Relaxed structures: Im-3m Ta(110) on I23 Bi12SiO20(110)

9 cells of Ta(110) on 1 of Bi12SiO20(110), with [1-1-5] along [1-1-1]; the film is strained by +1.9% and +1.9% in the plane and −2.1% along its normal. The learned potential PET-MAD placed the film on the substrate, for up to three pairs of terminations. DFT then relaxed up to 6 Å on each side of the interface, with the rest of the substrate held and the rest of the film rigid, and the same atoms of each slab alone.

The interface (Bi36O60Si3Ta45), relaxed in r2SCAN+rVV10:
144
Lattice="8.7209 0 0 -2.907 8.2222 0 0 0 46.08" pbc="T T F"
Bi 3.47 3.193 7.043
O 1.594 1.888 7.336
O 2.06 4.567 7.642
O 1.916 7.924 7.726
O -1.049 3.575 7.86
Bi 2.667 0.115 8.193
Bi 6.585 5.397 8.238
O 4.858 4.258 8.387
O 3.645 1.928 8.832
Bi 0.708 3.273 8.849
Bi 2.714 6.467 8.964
O 5.262 7.287 9.101
Bi 5.87 1.79 9.327
O 0.634 5.914 9.485
O 1.657 0.064 10.254
O 6.916 5.017 10.323
O 8.099 1.466 10.363
O 2.391 8.221 10.423
Si 5.796 8.161 10.356
O 5.286 2.652 11.196
Bi -0.099 6.056 11.418
Bi 5.056 4.82 11.492
Bi 2.805 1.995 11.725
O 5.399 7.436 11.775
O 0.613 4.079 11.992
O 2.278 6.166 12.24
Bi 2.863 8.155 12.535
Bi -0.752 2.686 12.741
O 3.639 0.459 12.888
O 3.534 3.505 13.128
O 6.441 4.747 13.077
O 1.147 1.623 13.18
Bi -1.986 7.75 13.881
Bi 2.155 4.822 13.979
O 7.941 0.389 14.733
O 4.054 5.734 14.681
O -0.579 3.543 14.784
O 2.127 7.695 14.972
Bi 5.69 4.297 15.12
Bi 3.827 1.306 15.326
O 2.127 0.138 15.646
O 6.546 6.062 15.834
O 2.357 3.333 16.143
Bi 3.828 7.388 16.144
Bi -0.044 2.27 16.35
Bi -0.044 6.019 16.466
O 6.546 1.701 16.629
O 4.054 0.866 17.491
O -0.535 4.111 17.491
Si 2.907 4.111 17.491
O 4.557 4.111 17.491
O 2.357 5.667 17.491
O -0.579 6.739 18.352
Bi 5.69 1.965 18.515
Bi 2.155 0.715 18.631
O 2.357 3.333 18.838
Bi 5.69 6.071 18.837
O 3.534 8.193 19.147
O -0.579 2.051 19.336
Bi -0.044 4.044 19.655
Bi 2.155 6.797 19.862
O 6.546 4.57 20.009
O 3.534 0.635 20.197
O -2.28 7.616 20.248
O 4.054 5.734 20.301
Bi 3.828 3.639 21.002
Bi 7.969 0.711 21.1
O 1.147 1.623 21.801
O 2.127 4.5 21.854
O 2.328 7.654 21.905
O -0.78 3.584 22.093
Bi 2.783 0.186 22.24
Bi 6.734 5.417 22.446
O 5.042 4.248 22.755
O 3.59 1.98 22.969
O 5.389 7.354 23.064
Bi 0.893 3.173 23.301
Bi 2.8 6.335 23.463
Bi 5.738 2.027 23.612
O 0.701 5.748 23.808
O 8.1 1.395 24.399
O 4.94 0.091 24.516
Si 5.825 8.119 24.454
O -1.235 8.208 24.545
O 6.856 5.004 24.694
O 4.988 2.718 25.503
Bi -0.243 6.04 25.621
O 5.289 7.166 25.69
Bi 3.633 1.072 25.922
O 3.157 5.141 25.856
Bi 5.251 5.051 26.234
O 0.31 4.126 26.326
Bi 2.152 3.718 27.148
Bi 8.091 1.612 27.615
Bi 3.002 7.789 27.611
O 2.747 1.308 28.879
O 4.959 3.169 28.877
O -1.428 4.901 28.919
O 0.684 6.663 28.885
Ta 1.023 0.998 29.941
Ta 6.241 1.93 29.928
Ta 2.123 5.636 29.949
Ta 4.065 0.197 30.003
Ta 3.235 2.996 30.008
Ta -0.226 3.633 29.984
Ta 5.539 4.802 29.988
Ta 4.498 7.388 30.006
Ta -0.956 6.553 30.066
Ta 7.962 1.413 32.236
Ta 3.749 5.028 32.208
Ta 2.809 7.794 32.241
Ta 2.464 0.494 32.311
Ta 4.763 2.319 32.303
Ta 1.494 3.226 32.253
Ta 6.998 4.146 32.294
Ta 0.558 5.965 32.301
Ta 6.008 6.864 32.258
Ta 0.834 0.883 34.536
Ta 6.325 1.796 34.536
Ta 3.095 2.71 34.536
Ta -0.135 3.624 34.536
Ta 5.356 4.537 34.536
Ta 2.126 5.451 34.536
Ta -1.104 6.364 34.536
Ta 4.387 7.278 34.536
Ta 1.157 8.191 34.536
Ta 2.45 0.431 36.86
Ta 7.941 1.345 36.86
Ta 4.711 2.259 36.86
Ta 1.481 3.172 36.86
Ta 6.972 4.086 36.86
Ta 3.742 4.999 36.86
Ta 0.512 5.913 36.86
Ta 6.003 6.827 36.86
Ta 2.773 7.74 36.86
Ta 0.834 0.895 39.014
Ta 6.325 1.808 39.014
Ta 3.095 2.722 39.014
Ta -0.135 3.635 39.014
Ta 5.356 4.549 39.014
Ta 2.126 5.462 39.014
Ta -1.104 6.376 39.014
Ta 4.387 7.29 39.014
Ta 1.157 8.203 39.014

The strained slab of Im-3m Ta(110) alone (Ta45), relaxed in r2SCAN+rVV10:
45
Lattice="8.7209 0 0 -2.907 8.2222 0 0 0 22.4" pbc="T T F"
Ta 0.905 0.892 6.747
Ta 6.395 1.805 6.747
Ta 3.166 2.719 6.747
Ta -0.065 3.633 6.747
Ta 5.427 4.546 6.747
Ta 2.196 5.46 6.747
Ta -1.033 6.373 6.747
Ta 4.457 7.287 6.747
Ta 1.227 8.2 6.747
Ta 2.519 0.435 8.92
Ta 8.01 1.349 8.92
Ta 4.78 2.262 8.92
Ta 1.55 3.176 8.92
Ta 7.041 4.089 8.92
Ta 3.811 5.003 8.92
Ta 0.581 5.917 8.92
Ta 6.072 6.83 8.92
Ta 2.842 7.744 8.92
Ta 0.904 0.892 11.2
Ta 6.395 1.806 11.2
Ta 3.165 2.719 11.2
Ta -0.065 3.633 11.2
Ta 5.426 4.546 11.2
Ta 2.196 5.46 11.2
Ta -1.034 6.374 11.2
Ta 4.457 7.287 11.2
Ta 1.227 8.201 11.2
Ta 2.52 0.441 13.524
Ta 8.011 1.354 13.524
Ta 4.781 2.268 13.524
Ta 1.551 3.182 13.524
Ta 7.042 4.095 13.524
Ta 3.812 5.009 13.524
Ta 0.582 5.922 13.524
Ta 6.073 6.836 13.524
Ta 2.843 7.749 13.524
Ta 0.905 0.904 15.678
Ta 6.395 1.818 15.678
Ta 3.166 2.731 15.678
Ta -0.064 3.645 15.678
Ta 5.426 4.558 15.678
Ta 2.197 5.472 15.678
Ta -1.033 6.386 15.678
Ta 4.457 7.299 15.678
Ta 1.228 8.213 15.678
